Relaxed point defects in Ga4SnO8 (C2/m)

Each is one defect in a periodic cell, named by the atoms that it adds and removes. Nearby atoms may have rearranged, and its site needn't be the most stable one. Unless it was free, the lattice is the bulk crystal's, which may come from another functional.

Cu in place of one Ga atom (CuGa19O40Sn5, charge -2), loosely relaxed in r2SCAN:
65
Lattice="-5.3541 0 7.9573 -6.0663 7.7319 -0.0532 -6.0663 -7.7319 -0.0532" pbc="T T T"
Sn -0.01 0.001 0.012
O -7.231 -0.005 0.473
O -7.311 -6.175 0.579
O -7.276 -3.073 0.584
O -7.294 3.066 0.584
O -7.315 6.179 0.579
O -5.257 -4.621 1.78
O -5.128 -1.55 1.755
O -11.381 0.004 1.75
O -5.133 1.551 1.754
O -5.287 4.614 1.783
Ga -8.066 -6.173 2.271
Ga -8.081 -3.024 2.265
Cu -8.034 -0.034 2.258
Ga -8.083 3.022 2.274
Ga -8.07 6.174 2.271
O -9.011 -4.621 2.455
O -9.145 -1.617 2.456
O -2.948 0.002 2.536
O -9.109 1.595 2.532
O -9.01 4.62 2.459
Ga -10.946 -1.554 2.823
Ga -10.927 1.552 2.83
Ga -4.851 -3.088 2.884
Ga -4.88 0.002 2.887
Ga -4.853 3.089 2.883
O -6.752 -3.074 3.609
O -12.844 -1.56 3.572
O -12.838 1.562 3.57
O -6.752 3.077 3.615
O -6.645 0.009 3.7
O -10.739 -3.127 4.235
O -10.759 -0.004 4.225
O -10.74 3.13 4.241
O -4.605 -1.579 4.292
O -4.602 1.581 4.291
Ga -12.614 -3.113 4.942
Ga -12.615 3.112 4.94
Ga -6.531 -1.517 4.973
Ga -12.608 -0.001 4.965
Ga -6.532 1.522 4.976
O -8.447 -4.626 5.414
O -8.441 -1.554 5.382
O -14.513 -0.002 5.379
O -8.438 1.555 5.406
O -8.446 4.625 5.419
Ga -9.4 0.002 5.498
Ga -9.405 -6.178 5.603
Ga -9.427 -3.083 5.563
Ga -9.428 3.082 5.569
Ga -9.407 6.176 5.606
O -12.262 -1.572 6.042
O -12.267 1.568 6.042
O -12.28 -4.659 6.064
O -12.29 4.66 6.062
O -6.187 0 6.152
O -10.204 -3.098 7.245
O -10.145 -0.001 7.194
O -10.214 3.098 7.246
O -10.197 -6.177 7.277
O -10.207 6.171 7.277
Sn -11.441 -4.63 7.9
Sn -11.405 -1.52 7.893
Sn -11.411 1.519 7.894
Sn -11.456 4.623 7.9

Cu in place of one Ga atom (CuGa19O40Sn5, atomic moments summing to 1.9 μB), loosely relaxed in r2SCAN:
65
Lattice="-5.3541 0 7.9573 -6.0663 7.7319 -0.0532 -6.0663 -7.7319 -0.0532" pbc="T T T"
Sn -6.069 1.544 -0.052
O -7.283 -6.188 0.594
O -7.291 -3.088 0.591
O -7.291 0.004 0.596
O -7.281 3.095 0.592
O -7.275 6.189 0.594
O -11.272 0.002 1.728
O -5.219 -4.634 1.776
O -5.217 -1.544 1.779
O -5.211 1.547 1.781
O -5.202 4.638 1.776
Ga -8.064 -6.186 2.27
Ga -8.066 -3.091 2.274
Ga -8.069 0.002 2.276
Ga -8.065 3.095 2.27
Ga -8.066 6.187 2.267
O -9.031 4.641 2.447
O -9.026 -4.64 2.457
O -9.03 -1.544 2.465
O -2.961 0 2.512
O -9.032 1.55 2.458
Ga -10.936 -1.549 2.838
Ga -10.936 1.553 2.836
Ga -4.87 -3.089 2.891
Ga -4.871 0 2.894
Ga -4.867 3.092 2.893
O -6.764 -3.086 3.623
O -12.821 -1.575 3.558
O -6.765 0.002 3.625
O -12.822 1.565 3.565
O -6.764 3.092 3.621
O -10.721 -3.1 4.222
O -10.727 0.001 4.225
O -10.721 3.1 4.22
O -4.655 -1.543 4.281
O -4.656 1.547 4.283
Cu -12.613 0.004 4.902
Ga -12.619 -3.093 4.951
Ga -6.554 -1.542 5.014
Ga -6.556 1.546 5.012
Ga -12.619 3.099 4.953
O -14.513 0.004 5.346
O -8.456 -4.632 5.394
O -8.463 -1.543 5.395
O -8.467 1.542 5.386
O -8.458 4.639 5.385
Ga -9.409 -6.185 5.577
Ga -9.427 -3.09 5.577
Ga -9.435 -0.001 5.591
Ga -9.424 3.093 5.573
Ga -9.408 6.193 5.575
O -12.294 -4.637 6.071
O -12.269 -1.545 6.056
O -6.218 0.002 6.126
O -12.27 1.556 6.061
O -12.279 4.641 6.07
O -10.207 -6.18 7.25
O -10.209 3.09 7.25
O -10.22 -3.089 7.251
O -10.204 0.001 7.269
O -10.202 6.188 7.251
Sn -17.48 0.004 7.849
Sn -11.428 -4.639 7.9
Sn -11.43 -1.539 7.901
Sn -11.416 4.642 7.902

Cu in place of one Ga atom (CuGa19O40Sn5, charge +2), loosely relaxed in r2SCAN:
65
Lattice="-5.3541 0 7.9573 -6.0663 7.7319 -0.0532 -6.0663 -7.7319 -0.0532" pbc="T T T"
Sn -12.119 -0.01 -0.102
Sn -6.073 -1.541 -0.016
Sn -6.069 1.524 -0.026
O -7.276 -6.203 0.604
O -7.301 -3.083 0.58
O -7.3 -0.011 0.595
O -7.298 3.067 0.57
O -7.273 6.182 0.606
O -5.234 -4.636 1.778
O -5.19 -1.557 1.793
O -11.267 -0.008 1.752
O -5.217 1.54 1.799
O -5.258 4.62 1.79
Ga -8.106 -6.199 2.243
Ga -8.107 6.185 2.244
Ga -8.069 -3.091 2.269
Ga -8.07 -0.007 2.282
Ga -8.057 3.073 2.265
O -9.031 -4.64 2.46
O -9.043 -1.549 2.481
O -2.976 -0.006 2.541
O -9.037 1.536 2.475
O -9.021 4.621 2.48
Ga -10.932 -1.574 2.815
Ga -10.925 1.559 2.815
Ga -4.865 -3.092 2.915
Ga -4.879 -0.006 2.914
Ga -4.868 3.071 2.917
O -6.763 -3.097 3.615
O -12.836 -1.516 3.585
O -6.762 -0.014 3.627
O -12.829 1.523 3.566
O -6.761 3.078 3.624
O -10.742 -3.099 4.215
O -10.742 3.077 4.222
O -4.649 -1.549 4.3
O -10.801 0.007 4.29
O -4.644 1.525 4.304
Ga -12.619 -3.134 4.946
Cu -12.625 -0.009 4.869
Ga -12.625 3.115 4.939
Ga -6.563 -1.543 5.016
Ga -6.555 1.517 5.018
O -14.462 -0.018 5.349
O -8.45 -4.639 5.383
O -8.481 -1.546 5.375
O -8.475 1.526 5.365
O -8.44 4.623 5.399
Ga -9.396 -6.188 5.593
Ga -9.428 -3.098 5.557
Ga -9.42 -0.008 5.641
Ga -9.419 3.08 5.559
Ga -9.407 6.161 5.587
O -12.221 -1.515 6.01
O -12.326 1.477 6.028
O -12.301 -4.657 6.068
O -6.234 -0.015 6.144
O -12.303 4.633 6.065
O -10.275 -3.081 7.213
O -10.264 3.06 7.21
O -10.202 -6.192 7.258
O -10.217 -0.004 7.293
O -10.199 6.171 7.259
Sn -11.452 -4.652 7.892
Sn -11.441 4.63 7.889

Cu in place of one Ga atom (CuGa19O40Sn5, charge -1, atomic moments summing to 1 μB), loosely relaxed in r2SCAN:
65
Lattice="-5.3541 0 7.9573 -6.0663 7.7319 -0.0532 -6.0663 -7.7319 -0.0532" pbc="T T T"
Sn -6.031 4.648 -0.053
Sn -6.041 1.571 -0.043
O -7.303 -6.189 0.588
O -7.305 -3.09 0.601
O -7.283 0.022 0.598
O -7.249 3.124 0.631
O -7.277 6.182 0.566
O -11.303 0.003 1.724
O -5.12 4.628 1.75
O -5.243 -4.644 1.776
O -5.236 -1.541 1.772
O -5.185 1.54 1.785
Ga -8.067 6.158 2.244
Ga -8.042 -6.197 2.293
Ga -8.085 -3.093 2.28
Ga -8.077 0.005 2.27
Ga -8.08 3.098 2.279
O -9.051 1.55 2.442
O -9.071 4.63 2.401
O -9.017 -4.655 2.474
O -9.039 -1.539 2.461
O -2.95 -0.016 2.507
Ga -10.966 -1.553 2.846
Ga -4.89 -3.092 2.882
Ga -4.864 -0.006 2.894
Ga -10.963 1.543 2.862
Ga -4.858 3.091 2.893
O -12.823 -1.744 3.464
O -6.776 -3.068 3.628
O -6.771 0.006 3.619
O -12.826 1.607 3.578
O -6.764 3.058 3.612
O -10.705 -3.129 4.223
O -10.726 -0.017 4.199
O -10.71 3.125 4.204
O -4.657 -1.532 4.273
O -4.655 1.54 4.286
Ga -12.63 -3.088 4.929
Ga -6.561 -1.536 5.012
Cu -12.607 0.008 4.955
Ga -6.569 1.549 5.004
Ga -12.613 3.106 4.972
O -8.456 -4.628 5.422
O -8.471 -1.541 5.404
O -14.515 0.01 5.373
O -8.485 1.54 5.379
O -8.475 4.635 5.366
Ga -9.406 -6.188 5.579
Ga -9.435 -3.09 5.591
Ga -9.472 -0.002 5.573
Ga -9.445 3.093 5.584
Ga -9.4 6.202 5.564
O -12.307 -4.64 6.065
O -12.261 -1.597 6.058
O -6.229 0.011 6.12
O -12.17 1.691 6.113
O -12.254 4.667 6.071
O -10.224 -6.172 7.248
O -10.197 6.209 7.244
O -10.21 -3.101 7.272
O -10.196 -0.007 7.275
O -10.126 3.128 7.301
Sn -11.447 -4.634 7.899
Sn -11.451 -1.54 7.883
Sn -5.359 0.008 7.949

Cu in place of one Ga atom (CuGa19O40Sn5, charge +1, atomic moments summing to 1 μB), loosely relaxed in r2SCAN:
65
Lattice="-5.3541 0 7.9573 -6.0663 7.7319 -0.0532 -6.0663 -7.7319 -0.0532" pbc="T T T"
Sn -6.061 -7.723 -0.054
Sn -6.079 -1.52 -0.041
Sn -6.064 1.547 -0.048
O -7.294 -6.19 0.605
O -7.307 -3.067 0.571
O -7.294 0.01 0.59
O -7.283 3.093 0.574
O -7.275 6.192 0.596
O -11.272 0.006 1.733
O -5.265 -4.64 1.792
O -5.219 -1.548 1.786
O -5.21 1.549 1.785
O -5.219 4.636 1.783
Ga -8.091 6.185 2.249
Ga -8.092 -6.204 2.265
Ga -8.064 -3.086 2.267
Ga -8.069 0.003 2.274
Ga -8.059 3.094 2.255
O -9.03 1.553 2.449
O -9.039 4.632 2.448
O -9.017 -4.641 2.471
O -9.03 -1.543 2.465
O -2.98 -0.009 2.522
Ga -10.927 -1.549 2.826
Ga -10.915 1.551 2.831
Ga -4.877 -3.088 2.906
Ga -4.882 0.002 2.904
Ga -4.867 3.088 2.901
O -6.771 -3.099 3.625
O -12.832 -1.541 3.559
O -6.768 0.004 3.623
O -12.828 1.496 3.596
O -6.766 3.1 3.612
O -10.734 -3.088 4.221
O -10.727 0.003 4.231
O -10.735 3.087 4.221
O -4.664 -1.546 4.284
O -4.661 1.553 4.289
Ga -12.63 -3.1 4.925
Cu -12.624 0.008 4.871
Ga -6.559 -1.533 5.017
Ga -6.56 1.546 5.011
Ga -12.619 3.116 4.966
O -14.521 0.005 5.343
O -8.455 -4.63 5.397
O -8.466 -1.541 5.393
O -8.468 1.546 5.375
O -8.456 4.647 5.381
Ga -9.417 -6.178 5.586
Ga -9.426 -3.087 5.564
Ga -9.422 0.003 5.604
Ga -9.419 3.097 5.564
Ga -9.421 6.191 5.577
O -12.266 -1.475 6.004
O -12.296 1.524 6.049
O -12.313 -4.624 6.064
O -6.221 0.008 6.13
O -12.283 4.648 6.071
O -10.275 -3.068 7.218
O -10.227 3.087 7.23
O -10.221 -6.164 7.255
O -10.209 0.005 7.272
O -10.204 6.191 7.256
Sn -11.46 -4.636 7.894
Sn -11.419 4.645 7.898

Cu in place of one Ga atom (CuGa19O40Sn5, charge +4), loosely relaxed in r2SCAN:
65
Lattice="-5.3541 0 7.9573 -6.0663 7.7319 -0.0532 -6.0663 -7.7319 -0.0532" pbc="T T T"
Sn -5.854 -1.603 -0.051
Sn -6.013 -4.647 -0.003
Sn -5.846 1.602 -0.05
Sn -6.004 4.641 -0.004
O -7.227 0.001 0.496
O -7.212 -6.192 0.67
O -7.148 -3.058 0.662
O -7.14 3.056 0.663
O -7.204 6.192 0.669
O -11.103 0.001 1.739
Cu -9.25 0 1.737
O -7.465 0.005 1.845
O -5.222 -4.606 1.865
O -5.189 -1.492 1.851
O -5.181 1.49 1.851
O -5.226 4.606 1.867
O -9.269 -1.722 2.221
O -9.263 1.72 2.232
Ga -8.042 -6.149 2.319
Ga -8.006 -3.078 2.297
Ga -8.005 3.078 2.295
Ga -8.039 6.147 2.317
O -9.017 -4.619 2.5
O -9.02 4.619 2.492
O -2.855 -0.002 2.558
Ga -4.668 -0.001 2.904
Ga -4.845 -3.057 2.978
Ga -11.026 -1.626 3.036
Ga -11.024 1.625 3.034
Ga -4.844 3.055 2.979
O -12.837 -1.537 3.649
O -12.834 1.539 3.648
O -6.748 -3.064 3.679
O -6.748 3.063 3.678
O -10.748 -3.142 4.313
O -4.732 -1.461 4.33
O -10.723 -0.001 4.253
O -4.733 1.46 4.33
O -10.747 3.14 4.313
Ga -12.629 -3.064 5.047
Ga -12.629 3.061 5.049
Ga -12.611 0.001 5.054
Ga -6.536 -1.682 5.168
O -8.45 -1.565 5.209
O -8.45 1.56 5.207
Ga -6.536 1.679 5.167
O -8.456 -4.683 5.38
O -14.497 0 5.394
O -8.457 4.683 5.371
Ga -9.354 -0.002 5.549
Ga -9.415 -6.211 5.6
Ga -9.371 -3.123 5.586
Ga -9.367 3.12 5.584
Ga -9.414 6.211 5.598
O -6.359 -0.002 6.059
O -12.331 -4.576 6.191
O -12.204 -1.531 6.153
O -12.204 1.53 6.157
O -12.327 4.574 6.192
O -10.244 -6.22 7.252
O -10.072 -3.156 7.298
O -10.067 -0.002 7.274
O -10.061 3.153 7.298
O -10.243 6.221 7.253
Sn -5.419 0.004 7.914

Cu in place of one Ga atom (CuGa19O40Sn5, charge -4), loosely relaxed in r2SCAN:
65
Lattice="-5.3541 0 7.9573 -6.0663 7.7319 -0.0532 -6.0663 -7.7319 -0.0532" pbc="T T T"
Sn -6.069 -7.729 -0.044
O -7.287 0.006 0.387
O -7.339 -6.187 0.565
O -7.332 -3.068 0.567
O -7.317 3.076 0.568
O -7.334 6.183 0.562
O -5.149 -1.547 1.745
O -5.278 -4.618 1.781
O -11.368 -0.001 1.754
O -5.157 1.552 1.753
O -5.264 4.625 1.782
Cu -8.048 -0.054 2.168
Ga -8.087 -6.173 2.262
Ga -8.094 -3.009 2.267
Ga -8.097 3.014 2.261
Ga -8.094 6.177 2.254
O -9.026 -4.614 2.444
O -9.029 4.615 2.439
O -2.979 0.003 2.526
O -9.122 1.589 2.52
O -9.135 -1.617 2.644
Ga -10.961 -1.551 2.839
Ga -10.936 1.553 2.829
Ga -4.861 -3.087 2.88
Ga -4.908 0.001 2.883
Ga -4.861 3.091 2.885
O -6.754 -3.076 3.601
O -12.859 -1.559 3.554
O -12.848 1.562 3.555
O -6.764 3.077 3.598
O -6.67 -0.002 3.694
O -10.761 -3.141 4.249
O -10.775 0.003 4.236
O -10.742 3.122 4.235
O -4.614 -1.582 4.278
O -4.617 1.582 4.283
Ga -12.631 -3.12 4.929
Ga -12.622 3.114 4.924
Ga -6.544 -1.518 4.963
Ga -12.619 0.002 4.959
Ga -6.546 1.513 4.961
O -8.447 -4.623 5.401
O -8.429 -1.555 5.45
O -14.515 0.002 5.36
O -8.44 1.544 5.407
O -8.454 4.624 5.401
Ga -9.409 -0.008 5.502
Ga -9.415 -6.175 5.599
Ga -9.435 -3.081 5.568
Ga -9.431 3.077 5.57
Ga -9.417 6.179 5.597
O -12.275 -1.578 6.025
O -12.271 1.578 6.027
O -12.276 4.658 6.044
O -12.308 -4.668 6.052
O -6.167 -0.003 6.136
O -10.153 0.003 7.205
O -10.185 -6.167 7.287
O -10.208 -3.099 7.255
O -10.193 3.098 7.259
O -10.177 6.176 7.289
Sn -11.464 -4.629 7.894
Sn -11.429 -1.523 7.883
Sn -11.424 1.53 7.884
Sn -11.451 4.629 7.895

Cu in place of one Ga atom (CuGa19O40Sn5, charge +3, atomic moments summing to 0.9 μB), loosely relaxed in r2SCAN:
65
Lattice="-5.3541 0 7.9573 -6.0663 7.7319 -0.0532 -6.0663 -7.7319 -0.0532" pbc="T T T"
Sn -6.059 -4.653 -0.033
Sn -6.058 4.647 -0.033
O -7.242 -6.223 0.611
O -7.208 -3.002 0.556
O -7.208 3.002 0.557
O -7.238 6.223 0.61
O -5.128 -1.499 1.749
O -11.061 0 1.674
O -5.13 1.5 1.75
O -5.394 -4.565 1.848
Cu -9.179 0 1.816
O -5.393 4.567 1.849
O -7.377 0.005 1.925
Ga -8.006 -3.072 2.225
Ga -8.007 3.073 2.226
Ga -8.04 -6.151 2.28
O -9.24 -1.729 2.262
O -9.243 1.73 2.256
Ga -8.039 6.151 2.28
O -9.013 -4.615 2.439
O -9.014 4.616 2.439
O -2.863 0 2.546
Ga -4.861 -3.059 2.906
Ga -11.018 -1.669 2.922
Ga -4.701 -0.001 2.873
Ga -11.019 1.669 2.92
Ga -4.86 3.059 2.905
O -6.915 -0.002 3.156
O -6.771 -3.006 3.638
O -12.826 -1.53 3.612
O -12.825 1.53 3.611
O -6.77 3.008 3.638
O -10.726 -0.001 4.201
O -10.754 -3.138 4.27
O -4.702 -1.494 4.259
O -4.703 1.492 4.259
O -10.753 3.134 4.271
Ga -12.619 -3.053 5.016
Ga -12.603 -0.001 4.983
Ga -12.617 3.051 5.017
Ga -6.555 -1.674 5.094
Ga -6.553 1.674 5.095
O -8.442 -4.689 5.331
O -8.46 -1.557 5.325
O -8.46 1.554 5.32
O -8.443 4.687 5.331
O -14.503 -0.002 5.354
Ga -9.369 -3.135 5.532
Ga -9.399 -0.001 5.494
Ga -9.367 3.132 5.532
Ga -9.424 -6.209 5.55
Ga -9.425 6.206 5.551
O -6.28 -0.001 5.985
O -12.314 -4.581 6.131
O -12.232 -1.504 6.148
O -12.233 1.501 6.148
O -12.311 4.579 6.129
O -10.241 -6.2 7.211
O -10.078 -3.198 7.245
O -10.076 3.194 7.245
O -10.243 6.198 7.212
O -10.133 0 7.253
Sn -11.177 -1.642 7.852
Sn -5.384 0.002 7.87
Sn -11.179 1.642 7.853

One interstitial Cu atom (CuGa20O40Sn5, charge +1), loosely relaxed in r2SCAN:
66
Lattice="-5.3541 0 7.9573 -6.0663 7.7319 -0.0532 -6.0663 -7.7319 -0.0532" pbc="T T T"
Sn -12.104 -0.008 -0.096
Sn -6.078 1.539 -0.051
Sn -6.102 4.608 -0.046
O -7.287 -6.212 0.593
O -7.408 -3.064 0.578
O -7.301 -0.009 0.594
O -7.302 3.079 0.598
O -7.258 6.183 0.586
O -11.246 -0.016 1.724
O -5.281 -4.627 1.78
O -5.258 -1.566 1.782
O -5.228 1.537 1.781
O -5.186 4.637 1.768
Ga -8.075 -6.21 2.272
Ga -8.073 0.007 2.28
Ga -8.075 3.086 2.282
Ga -8.066 6.177 2.261
Ga -8.069 -3.116 2.362
O -9.04 4.636 2.445
O -9.035 -4.66 2.468
O -9.026 -1.553 2.486
O -2.982 -0.022 2.495
O -9.05 1.548 2.458
Ga -10.952 1.544 2.837
Ga -4.873 -3.104 2.887
Ga -10.94 -1.554 2.863
Ga -4.887 -0.005 2.883
Ga -4.877 3.081 2.893
O -12.838 -1.557 3.568
O -6.776 -0.004 3.638
O -12.835 1.529 3.567
O -6.766 3.096 3.623
O -6.76 -3.105 3.654
O -10.726 -3.097 4.238
O -4.68 -1.555 4.243
O -10.736 -0.019 4.236
O -10.727 3.078 4.215
O -4.667 1.55 4.281
Ga -12.621 -3.106 4.94
Ga -6.564 -1.554 5.014
Ga -12.625 -0.004 4.959
Ga -6.548 1.53 5.014
Ga -12.618 3.082 4.965
O -14.536 0.003 5.322
O -8.456 -4.636 5.406
O -8.456 -1.557 5.428
O -8.45 1.531 5.399
O -8.471 4.63 5.406
Ga -9.441 6.195 5.48
Ga -9.429 -6.18 5.576
Ga -9.429 -3.099 5.596
Ga -9.423 -0.007 5.572
Ga -9.436 3.068 5.571
O -12.313 -4.645 6.077
O -12.329 -1.562 6.092
O -6.134 -0.032 6.121
O -12.279 1.54 6.071
O -12.241 4.64 6.065
O -10.204 -6.183 7.26
O -10.246 -3.106 7.265
O -10.208 0.001 7.251
O -10.201 3.085 7.263
O -10.085 6.126 7.272
Cu -14.45 -2.379 7.826
Sn -11.454 -4.656 7.897
Sn -11.403 -1.53 7.899

One interstitial Cu atom (CuGa20O40Sn5, charge +3), loosely relaxed in r2SCAN:
66
Lattice="-5.3541 0 7.9573 -6.0663 7.7319 -0.0532 -6.0663 -7.7319 -0.0532" pbc="T T T"
Sn -6.044 -4.61 -0.052
Sn -6.063 1.556 -0.054
Sn -6.127 4.64 -0.051
Sn -0.022 -0.013 -0.001
O -7.4 -6.166 0.377
O -7.244 -3.059 0.574
O -7.23 0.02 0.638
O -7.286 3.055 0.646
O -7.346 6.209 0.584
Ga -2.933 1.592 1.273
O -4.839 1.544 1.566
O -5.281 -4.638 1.821
O -5.112 -1.519 1.762
O -11.382 0.017 1.761
O -5.253 4.656 1.765
Ga -8.034 -3.078 2.238
Ga -8.086 0.011 2.289
Ga -8.092 3.101 2.321
Ga -8.036 6.228 2.293
O -9.023 -4.636 2.358
O -9.037 -1.54 2.445
O -9.065 1.551 2.436
O -9.013 4.669 2.507
O -2.892 0.142 2.561
Ga -10.936 -1.534 2.816
Ga -10.968 1.549 2.817
Ga -4.853 -3.085 2.887
Ga -4.887 -0.054 2.945
Ga -4.887 3.185 2.908
O -6.764 -3.065 3.62
O -12.832 -1.554 3.603
O -6.724 0.061 3.592
O -6.719 3.028 3.605
O -12.966 1.545 3.769
Cu -8.742 -6.179 3.928
O -4.52 1.561 4.086
O -10.718 -3.073 4.195
O -10.765 0.08 4.246
O -4.655 -1.559 4.285
O -10.761 3.045 4.259
Ga -12.597 -0.079 4.945
Ga -12.598 3.161 4.909
Ga -12.614 -3.092 4.981
Ga -6.568 -1.541 5.018
Ga -6.515 1.558 5.035
O -8.526 -4.768 5.346
O -8.472 -1.564 5.347
O -14.526 0.008 5.444
O -8.42 1.556 5.407
O -8.447 4.648 5.409
Ga -9.391 0.005 5.532
Ga -9.45 -3.123 5.56
Ga -9.397 3.097 5.561
Ga -9.453 6.185 5.614
O -12.17 -4.642 6.037
O -12.224 -1.55 6.086
O -6.141 0.012 6.084
O -12.369 4.626 6.09
O -12.644 1.563 6.288
Ga -14.55 1.513 6.581
O -10.196 0.052 7.208
O -10.248 3.086 7.212
O -10.135 -3.106 7.27
O -10.243 6.166 7.279
O -10.087 -6.19 7.472
Sn -11.354 -1.538 7.902

One interstitial Cu atom (CuGa20O40Sn5, charge -1), loosely relaxed in r2SCAN:
66
Lattice="-5.3541 0 7.9573 -6.0663 7.7319 -0.0532 -6.0663 -7.7319 -0.0532" pbc="T T T"
Sn -5.916 -4.63 -0.034
Sn -5.909 -1.569 -0.035
Sn -0.039 0.017 0.023
Sn -6.082 1.518 -0.025
Sn -6.172 4.629 -0.015
Ga -9.093 -3.176 0.54
O -7.239 -6.116 0.594
O -7.04 -3.096 0.633
O -7.209 -0.07 0.599
O -7.33 3.046 0.629
O -7.339 6.208 0.624
O -5.036 -4.669 1.79
O -5.031 -1.54 1.793
O -11.374 0.027 1.765
O -5.227 1.528 1.804
O -5.286 4.626 1.791
O -9.204 -1.499 2.137
Ga -8.027 -6.077 2.282
O -9.08 -4.597 2.314
Ga -8.021 -0.105 2.268
Ga -8.054 3.044 2.332
Ga -8.068 6.218 2.324
O -8.967 1.469 2.507
O -8.959 4.628 2.539
O -2.895 0.068 2.562
Cu -8.017 -2.817 2.811
Ga -10.97 -1.529 2.848
Ga -4.797 -3.11 2.908
Ga -4.804 0.004 2.917
Ga -10.879 1.53 2.871
Ga -4.84 3.071 2.914
O -12.817 -1.54 3.612
O -6.715 -0.035 3.627
O -12.789 1.58 3.585
O -6.728 3.067 3.662
O -6.497 -3.14 3.783
O -10.701 -3.09 4.21
O -10.691 -0.01 4.241
O -4.564 -1.502 4.33
O -4.617 1.534 4.301
O -10.62 3.022 4.279
Ga -12.561 -3.102 4.998
Ga -6.471 -1.564 5.016
Ga -12.583 -0.013 4.982
Ga -6.507 1.546 5.026
Ga -12.544 3.079 4.967
O -8.416 -4.672 5.337
O -8.413 -1.527 5.331
O -14.47 -0.021 5.41
O -8.406 4.635 5.404
Ga -9.343 -3.101 5.508
O -8.398 1.55 5.452
Ga -9.375 -6.207 5.592
Ga -9.378 0.008 5.58
Ga -9.37 3.09 5.645
Ga -9.382 6.174 5.649
O -12.183 -4.647 6.09
O -12.184 -1.554 6.092
O -6.207 0 6.135
O -12.266 1.525 6.089
O -12.339 4.628 6.147
O -10.039 -3.1 7.222
O -10.147 -6.228 7.271
O -10.136 0.024 7.265
O -10.284 3.069 7.262
O -10.285 6.192 7.273

One interstitial Cu atom (CuGa20O40Sn5, atomic moments summing to 0.8 μB), loosely relaxed in r2SCAN:
66
Lattice="-5.3541 0 7.9573 -6.0663 7.7319 -0.0532 -6.0663 -7.7319 -0.0532" pbc="T T T"
Sn -12.134 0.008 -0.084
Sn -5.997 -4.632 -0.044
Sn -5.996 -1.572 -0.041
Sn -6.02 1.525 -0.025
Sn -6.148 4.635 -0.032
O -7.24 -3.105 0.53
O -7.263 -6.152 0.578
O -7.226 -0.027 0.575
O -7.27 3.059 0.628
O -7.291 6.193 0.633
Ga -9.192 -3.25 0.803
O -5.11 4.615 1.727
O -5.131 -4.653 1.781
O -5.131 -1.559 1.791
O -11.361 0.03 1.771
O -5.211 1.525 1.817
O -9.186 -1.502 2.114
Ga -8.016 -0.06 2.245
Ga -8.015 -6.105 2.274
O -9.067 -4.595 2.277
Ga -8.049 3.057 2.306
Ga -8.066 6.213 2.313
O -2.907 0.054 2.54
O -8.982 1.494 2.465
O -8.977 4.63 2.493
Ga -4.804 -3.114 2.892
Cu -7.973 -2.666 2.887
Ga -10.956 -1.508 2.876
Ga -4.813 -0.014 2.913
Ga -10.886 1.549 2.858
Ga -4.833 3.043 2.97
O -12.805 -1.574 3.584
O -6.731 -0.009 3.634
O -12.803 1.56 3.597
O -6.725 3.095 3.634
O -6.501 -3.155 3.79
O -10.688 -3.096 4.206
O -10.677 -0.021 4.235
O -10.614 3.019 4.249
O -4.563 -1.496 4.311
O -4.608 1.541 4.305
Ga -12.578 -3.102 4.983
Ga -6.462 -1.566 5.032
Ga -12.574 0.002 4.986
Ga -6.517 1.526 5.026
Ga -12.554 3.067 4.966
O -8.418 -4.66 5.362
O -8.407 -1.551 5.362
O -14.461 -0.009 5.402
O -8.402 1.534 5.44
O -8.412 4.634 5.443
Ga -9.373 -6.199 5.609
Ga -9.368 -3.105 5.552
Ga -9.374 -0.01 5.592
Ga -9.37 3.076 5.616
Ga -9.377 6.186 5.632
O -12.209 -4.656 6.066
O -12.199 -1.548 6.066
O -6.176 -0.016 6.139
O -12.206 1.542 6.091
O -12.279 4.617 6.129
O -10.115 -3.102 7.247
O -10.162 -6.206 7.279
O -10.142 -0.01 7.275
O -10.156 3.106 7.313
O -10.206 6.17 7.296

One interstitial Cu atom (CuGa20O40Sn5, charge +2, atomic moments summing to 1 μB), loosely relaxed in r2SCAN:
66
Lattice="-5.3541 0 7.9573 -6.0663 7.7319 -0.0532 -6.0663 -7.7319 -0.0532" pbc="T T T"
Sn -6.073 1.529 -0.051
Sn -0.017 0.005 0.016
Sn -6.175 4.608 -0.037
O -7.413 -3.062 0.538
O -7.3 -6.186 0.587
O -7.283 -0.038 0.553
O -7.335 3.055 0.602
O -7.3 6.19 0.589
O -11.299 -0.02 1.729
O -5.211 4.627 1.748
O -5.285 -4.622 1.789
O -5.236 -1.574 1.788
O -5.259 1.539 1.794
O -9.062 -1.613 2.087
Ga -8.065 -0.013 2.23
Ga -8.068 -6.212 2.276
Ga -8.082 3.063 2.298
Ga -8.079 6.178 2.277
O -9.04 -4.662 2.447
Ga -8.03 -3.155 2.358
O -9.053 1.516 2.447
O -2.982 -0.016 2.514
O -9.022 4.625 2.537
Ga -10.971 -1.564 2.835
Ga -10.949 1.535 2.838
Ga -4.862 -3.109 2.896
Ga -4.888 0 2.883
Ga -4.883 3.081 2.894
O -12.862 -1.576 3.601
O -6.803 -0.029 3.616
O -12.824 1.535 3.573
O -6.756 -3.1 3.653
O -6.785 3.117 3.652
O -10.703 -3.082 4.199
O -10.714 -0.042 4.201
O -10.698 3.103 4.236
O -4.68 -1.562 4.251
O -4.677 1.539 4.279
Ga -12.596 -3.094 4.961
Ga -6.574 -1.551 5.006
Ga -12.615 -0.005 4.959
Ga -6.552 1.538 5.013
Ga -12.612 3.073 4.971
O -8.478 -1.551 5.316
O -8.452 -4.644 5.391
O -14.526 0.004 5.351
O -8.447 1.561 5.406
Ga -9.472 6.229 5.491
Ga -9.434 -6.18 5.577
Ga -9.416 -3.104 5.575
Ga -9.415 0.012 5.556
Ga -9.439 3.088 5.623
O -8.441 4.688 5.77
O -12.268 -4.637 6.069
O -12.287 -1.554 6.102
O -6.147 -0.038 6.114
O -12.241 1.535 6.06
O -12.266 4.648 6.064
O -10.201 -6.206 7.265
O -10.205 -3.113 7.262
O -10.159 0.018 7.25
O -10.226 3.11 7.301
O -10.088 6.136 7.31
Sn -11.419 -4.667 7.889
Cu -14.463 -2.335 7.872
Sn -11.328 -1.523 7.89
